Relaxed point defects in Y3Mg2CrS8 (R-3m)

Each is one defect in a periodic cell, named by the atoms that it adds and removes. Nearby atoms may have rearranged, and its site needn't be the most stable one. Unless it was free, the lattice is the bulk crystal's, which may come from another functional.

One Cr vacancy (Cr5Mg12S48Y18, net moment 2 μB), relaxed in r2SCAN:
83
Lattice="0 -8.9559 -6.2388 -7.756 -13.4338 -18.7165 11.634 -6.7169 -18.7165" pbc="T T T"
S 3.851 -26.531 -41.831
Mg 3.809 -24.734 -38.245
S -0.007 -24.903 -36.02
S 3.874 -24.583 -35.813
S 1.693 -21.422 -35.645
Y 3.577 -22.493 -34.199
S 3.897 -20.181 -32.922
S -2.056 -23.606 -32.678
Mg -0.034 -22.37 -31.975
Cr -3.815 -24.609 -31.205
Cr 7.739 -17.898 -31.168
Mg 3.892 -20.196 -30.478
S 1.791 -19.009 -29.807
S 5.939 -18.938 -29.758
S 9.459 -18.887 -29.75
S 7.772 -15.908 -29.774
S -1.799 -18.996 -29.735
Y 0.024 -20.197 -28.099
Y 1.948 -16.891 -28.149
Y -1.915 -16.83 -28.084
Y 5.822 -16.753 -28.094
Y 9.677 -16.787 -27.933
S -5.73 -21.191 -26.553
S 0.029 -17.96 -26.62
S 7.68 -17.947 -26.583
S 3.876 -17.754 -26.43
S -3.836 -17.703 -26.386
S 5.533 -14.628 -26.415
S 1.981 -14.787 -26.34
Mg 7.615 -13.393 -25.786
Mg -3.723 -20.086 -25.717
Cr 3.81 -15.717 -24.953
Mg -0.006 -17.922 -24.211
S -7.237 -21.53 -24.133
S 5.588 -16.683 -23.551
S 2.066 -16.756 -23.49
S -2.069 -16.692 -23.503
S -5.571 -16.599 -23.54
S 3.792 -13.644 -23.513
S 7.707 -13.438 -23.355
S -0.014 -13.488 -23.315
Y 5.767 -14.551 -21.862
Y -3.882 -17.845 -21.833
Y 1.889 -14.62 -21.806
Y -5.859 -14.534 -21.757
Y -2.001 -14.52 -21.843
Y 7.742 -11.212 -21.843
S 3.855 -15.711 -20.36
S -3.882 -15.651 -20.278
S 9.477 -12.505 -20.18
S 1.809 -12.447 -20.182
S 5.946 -12.43 -20.174
S -0.11 -15.566 -20.097
S -1.714 -12.411 -20.144
Mg 3.871 -11.211 -19.507
Cr 0.04 -13.427 -18.685
Mg -2.444 -16.463 -18.437
Mg 7.573 -9.079 -17.939
S 1.769 -14.496 -17.268
S -1.701 -14.389 -17.28
S 0.031 -11.368 -17.26
S -3.875 -11.167 -17.053
S 3.909 -11.223 -17.095
Y 9.602 -5.698 -15.663
Y 1.982 -12.37 -15.63
Y -1.921 -12.273 -15.579
Y 3.904 -8.982 -15.624
Y -5.799 -12.177 -15.507
S 0.013 -13.371 -14.083
S -3.891 -13.213 -13.952
S 2.169 -10.221 -13.947
S -5.628 -10.129 -13.881
S -2.054 -10.046 -13.88
S 7.701 -6.536 -13.924
Mg 0.201 -9.037 -13.255
Cr 7.714 -4.531 -12.499
Mg 3.861 -6.727 -11.7
S 3.848 -9.137 -11.04
S -0.093 -8.897 -10.853
Y -0.047 -6.703 -9.248
S -2.099 -7.74 -7.995
Mg 0 -4.052 -5.478
S 0.013 -2.387 -1.761
